Relaxed point defects in Sb2Se2S (Pnma)

Each is one defect in a periodic cell, named by the atoms that it adds and removes. Nearby atoms may have rearranged, and its site needn't be the most stable one. Unless it was free, the lattice is the bulk crystal's, which may come from another functional.

S in place of one Sb atom (S13Sb23Se24, charge +1), loosely relaxed in r2SCAN+rVV10:
60
Lattice="0 0 -11.4756 0 -11.8246 0 -12.009 0 0" pbc="T T T"
Sb -10.279 -4.904 -11.152
Sb -10.287 -0.973 -11.159
Sb -10.3 -8.853 -11.145
Se -4.548 -8.911 -10.868
Se -4.4 -5.002 -10.671
Se -4.419 -0.986 -10.681
S -0.49 -8.864 -10.055
S -0.481 -4.918 -10.064
S -0.492 -0.987 -10.073
Sb -5.894 -10.88 -9.688
Sb -5.897 -6.928 -9.711
Se -9.459 -10.83 -9.321
Se -9.459 -6.89 -9.319
Sb -5.635 -2.99 -9.323
Se -9.448 -2.943 -9.329
Se -3.704 -10.711 -7.933
Se -3.713 -7.063 -7.929
Se -3.514 -2.972 -7.78
Sb -11.603 -2.923 -7.771
Sb -11.609 -10.801 -7.728
Sb -11.613 -6.872 -7.732
S -6.541 -8.87 -7.227
S -6.58 -4.91 -7.07
S -6.568 -1.003 -7.088
S -4.589 -8.885 -6.744
Se -10.43 -8.836 -6.371
Se -10.448 -4.893 -6.372
Se -10.444 -0.956 -6.369
Sb -4.374 -5.006 -5.961
Sb -4.361 -0.95 -5.978
Sb -7.68 -2.941 -5.493
Sb -7.713 -10.872 -5.238
Sb -7.728 -6.834 -5.244
Se -1.562 -10.86 -5.115
Se -1.571 -6.929 -5.117
Se -1.54 -2.98 -5.086
S -5.447 -2.963 -4.36
S -5.469 -10.841 -4.277
S -5.482 -6.887 -4.277
Sb -0.394 -8.891 -3.747
Sb -0.381 -4.974 -3.745
Sb -0.373 -0.99 -3.749
Se -8.49 -8.856 -3.485
Se -8.46 -4.884 -3.531
Se -8.465 -1.002 -3.53
Sb -6.215 -8.857 -2.105
Se -2.521 -8.87 -2.139
Sb -6.256 -4.879 -2.051
Se -2.502 -4.931 -2.124
Se -2.498 -0.988 -2.124
Sb -6.264 -0.985 -2.049
S -11.458 -10.831 -1.401
S -11.457 -6.899 -1.401
S -11.452 -2.952 -1.382
Se -7.461 -10.829 -0.691
Se -7.452 -6.866 -0.699
Se -7.447 -2.938 -0.643
Sb -1.662 -10.85 -0.331
Sb -1.659 -6.906 -0.329
Sb -1.649 -2.962 -0.304

Se in place of one Sb atom (S12Sb23Se25, charge +1), relaxed in r2SCAN+rVV10:
60
Lattice="0 0 -11.4756 0 -11.8246 0 -12.009 0 0" pbc="T T T"
Sb -10.324 -8.867 -11.183
Sb -10.314 -4.911 -11.165
Sb -10.323 -0.957 -11.179
Se -4.478 -9.034 -10.763
Se -4.549 -4.961 -10.754
Se -4.468 -0.881 -10.75
S -0.524 -8.864 -10.092
S -0.534 -4.924 -10.106
S -0.522 -0.977 -10.084
Se -5.195 -10.88 -9.367
Se -9.46 -10.827 -9.366
Se -9.494 -6.885 -9.354
Se -9.489 -2.954 -9.353
Sb -5.71 -6.953 -9.332
Sb -5.712 -2.991 -9.323
Se -3.494 -6.959 -7.89
Se -3.499 -2.947 -7.884
Se -3.384 -10.858 -7.801
Sb -11.618 -10.806 -7.834
Sb -11.63 -6.863 -7.767
Sb -11.63 -2.93 -7.773
S -6.483 -4.937 -7.252
S -6.509 -8.898 -7.141
S -6.501 -0.973 -7.142
Se -10.494 -8.843 -6.401
Se -10.479 -4.896 -6.384
Se -10.495 -0.95 -6.408
Sb -4.263 -4.96 -6.131
Sb -4.344 -8.823 -5.954
Sb -4.338 -1.083 -5.961
Sb -7.697 -10.835 -5.485
Sb -7.717 -6.894 -5.422
Sb -7.717 -2.937 -5.419
Se -1.616 -10.86 -5.129
Se -1.553 -6.905 -5.093
Se -1.558 -2.993 -5.095
S -5.459 -6.896 -4.403
S -5.458 -2.978 -4.402
S -5.505 -10.842 -4.339
Sb -0.434 -8.895 -3.736
Sb -0.383 -4.949 -3.695
Sb -0.438 -1.004 -3.739
Se -8.502 -8.844 -3.65
Se -8.431 -4.915 -3.6
Se -8.505 -0.999 -3.639
Se -2.572 -8.873 -2.142
Se -2.548 -4.93 -2.135
Se -2.57 -0.989 -2.142
Sb -6.384 -0.927 -2.059
Sb -6.397 -8.864 -2.045
Sb -6.308 -4.897 -1.926
S -11.494 -10.839 -1.419
S -11.526 -6.91 -1.43
S -11.524 -2.941 -1.426
Se -7.541 -10.818 -0.673
Se -7.519 -6.882 -0.642
Se -7.501 -2.909 -0.64
Sb -1.705 -10.849 -0.338
Sb -1.714 -6.902 -0.318
Sb -1.712 -2.98 -0.322

Sb in place of one S atom (S11Sb25Se24, charge -1), relaxed in r2SCAN+rVV10:
60
Lattice="0 0 -11.4756 0 -11.8246 0 -12.009 0 0" pbc="T T T"
Sb -10.299 -4.892 -11.168
Sb -10.307 -1.001 -11.166
Sb -10.291 -8.859 -11.148
Se -4.362 -4.887 -10.887
Se -4.362 -1.094 -10.875
Se -4.474 -8.903 -10.812
S -0.503 -8.871 -10.068
S -0.51 -4.931 -10.087
S -0.514 -0.98 -10.08
Sb -5.6 -2.991 -9.552
Sb -5.655 -10.879 -9.472
Sb -5.642 -6.912 -9.484
Se -9.504 -10.847 -9.332
Se -9.488 -6.882 -9.332
Se -9.498 -2.951 -9.325
Se -3.499 -10.896 -7.894
Se -3.493 -6.873 -7.896
Sb -11.658 -10.821 -7.767
Sb -11.647 -6.854 -7.767
Se -3.516 -2.972 -7.839
Sb -11.659 -2.93 -7.749
Sb -6.828 -8.867 -7.427
S -6.579 -4.919 -7.093
S -6.585 -0.986 -7.088
Se -10.535 -8.842 -6.376
Se -10.454 -4.894 -6.401
Se -10.465 -0.964 -6.4
Sb -4.304 -8.893 -6.139
Sb -4.352 -4.954 -6.057
Sb -4.355 -1.008 -6.058
Sb -7.757 -10.855 -5.419
Sb -7.749 -6.847 -5.439
Sb -7.739 -2.938 -5.283
Se -1.529 -10.894 -5.072
Se -1.524 -6.905 -5.075
Se -1.493 -2.989 -5.072
S -5.531 -10.83 -4.341
S -5.53 -6.901 -4.347
S -5.476 -2.958 -4.306
Sb -0.379 -8.901 -3.726
Sb -0.31 -4.957 -3.712
Sb -0.312 -1.022 -3.718
Se -8.529 -8.85 -3.597
Se -8.526 -4.843 -3.465
Se -8.508 -1.039 -3.462
Se -2.476 -4.937 -2.155
Se -2.476 -0.997 -2.157
Se -2.516 -8.876 -2.142
Sb -6.36 -8.835 -2.096
Sb -6.336 -4.888 -2.004
Sb -6.319 -0.946 -1.987
S -11.468 -10.833 -1.392
S -11.464 -6.906 -1.397
S -11.45 -2.962 -1.403
Se -7.498 -6.873 -0.652
Se -7.511 -10.779 -0.641
Se -7.456 -2.911 -0.549
Sb -1.68 -10.862 -0.322
Sb -1.672 -6.908 -0.325
Sb -1.706 -2.972 -0.332

Sb in place of one Se atom (S12Sb25Se23, charge -1), relaxed in r2SCAN+rVV10:
60
Lattice="0 0 -11.4756 0 -11.8246 0 -12.009 0 0" pbc="T T T"
Sb -10.289 -8.85 -11.213
Sb -10.297 -4.918 -11.171
Sb -10.299 -0.973 -11.168
Sb -4.315 -8.9 -10.905
Se -4.464 -4.938 -10.803
Se -4.465 -1.048 -10.812
S -0.524 -8.872 -10.152
S -0.518 -4.919 -10.117
S -0.517 -0.993 -10.112
Sb -5.73 -10.938 -9.507
Sb -5.724 -6.869 -9.48
Se -9.5 -10.827 -9.354
Se -9.504 -6.897 -9.354
Sb -5.64 -2.992 -9.422
Se -9.487 -2.951 -9.344
Se -3.596 -10.873 -7.848
Sb -11.665 -10.819 -7.797
Se -3.591 -6.892 -7.835
Sb -11.667 -6.85 -7.786
Se -3.52 -2.973 -7.839
Sb -11.645 -2.921 -7.773
S -6.593 -8.864 -7.077
S -6.565 -4.856 -7.04
S -6.571 -1.051 -7.047
Se -10.488 -8.835 -6.452
Se -10.462 -4.901 -6.424
Se -10.465 -0.947 -6.425
Sb -4.368 -8.897 -6.046
Sb -4.345 -4.972 -6.011
Sb -4.347 -0.999 -6.029
Sb -7.701 -2.933 -5.406
Sb -7.748 -10.761 -5.312
Sb -7.745 -6.926 -5.322
Se -1.49 -10.864 -5.113
Se -1.493 -6.93 -5.116
Se -1.504 -2.992 -5.114
S -5.486 -10.852 -4.316
S -5.485 -6.888 -4.316
S -5.534 -2.952 -4.219
Sb -0.251 -8.901 -3.789
Sb -0.348 -4.959 -3.734
Sb -0.349 -1.021 -3.734
Se -8.553 -8.844 -3.573
Se -8.537 -4.934 -3.544
Se -8.536 -0.947 -3.542
Se -2.428 -8.877 -2.215
Se -2.516 -4.936 -2.187
Se -2.515 -0.996 -2.189
Sb -6.371 -4.891 -2.048
Sb -6.368 -0.967 -2.049
Sb -6.175 -8.841 -1.827
S -11.427 -10.842 -1.453
S -11.429 -6.901 -1.443
S -11.478 -2.958 -1.428
Se -7.522 -10.797 -0.632
Se -7.524 -6.881 -0.624
Se -7.526 -2.928 -0.646
Sb -1.657 -10.835 -0.373
Sb -1.664 -6.938 -0.366
Sb -1.692 -2.976 -0.363

Sb in place of one Se atom (S12Sb25Se23, charge -2, atomic moments summing to 0.4 μB), relaxed in r2SCAN+rVV10:
60
Lattice="0 0 -11.4756 0 -11.8246 0 -12.009 0 0" pbc="T T T"
Sb -10.289 -8.849 -11.228
Sb -10.289 -4.918 -11.187
Sb -10.297 -0.961 -11.188
Sb -4.301 -8.899 -10.902
Se -4.454 -4.935 -10.84
Se -4.471 -1.047 -10.824
S -0.525 -8.877 -10.148
S -0.534 -4.932 -10.118
S -0.531 -0.982 -10.121
Sb -5.764 -10.948 -9.516
Sb -5.76 -6.837 -9.51
Se -9.51 -10.829 -9.367
Se -9.514 -6.892 -9.364
Sb -5.679 -3 -9.439
Se -9.486 -2.948 -9.352
Se -3.602 -10.884 -7.858
Se -3.536 -2.982 -7.858
Sb -11.685 -10.814 -7.811
Se -3.608 -6.879 -7.847
Sb -11.682 -6.841 -7.801
Sb -11.646 -2.92 -7.782
S -6.604 -8.863 -7.086
S -6.575 -1.069 -7.051
S -6.579 -4.841 -7.013
Se -10.504 -8.833 -6.459
Se -10.459 -4.901 -6.43
Se -10.47 -0.94 -6.432
Sb -4.376 -8.894 -6.066
Sb -4.346 -4.968 -6.02
Sb -4.348 -1 -6.041
Sb -7.696 -2.928 -5.372
Sb -7.751 -10.767 -5.3
Sb -7.744 -6.925 -5.305
Se -1.491 -10.871 -5.105
Se -1.488 -6.931 -5.11
Se -1.492 -2.998 -5.107
S -5.476 -10.854 -4.33
S -5.477 -6.894 -4.318
S -5.528 -2.942 -4.188
Sb -0.243 -8.907 -3.782
Sb -0.328 -4.971 -3.724
Sb -0.334 -1.022 -3.724
Se -8.527 -8.848 -3.563
Se -8.532 -4.941 -3.524
Se -8.526 -0.924 -3.508
Se -2.432 -8.882 -2.222
Se -2.515 -4.941 -2.185
Se -2.52 -1.001 -2.183
Sb -6.348 -4.904 -2.024
Sb -6.328 -0.944 -2.026
Sb -6.086 -8.847 -1.796
S -11.419 -10.853 -1.461
S -11.415 -6.89 -1.453
S -11.478 -2.961 -1.437
Se -7.515 -10.784 -0.602
Se -7.517 -6.89 -0.599
Se -7.512 -2.929 -0.635
Sb -1.692 -10.845 -0.372
Sb -1.685 -6.939 -0.366
Sb -1.697 -2.985 -0.355
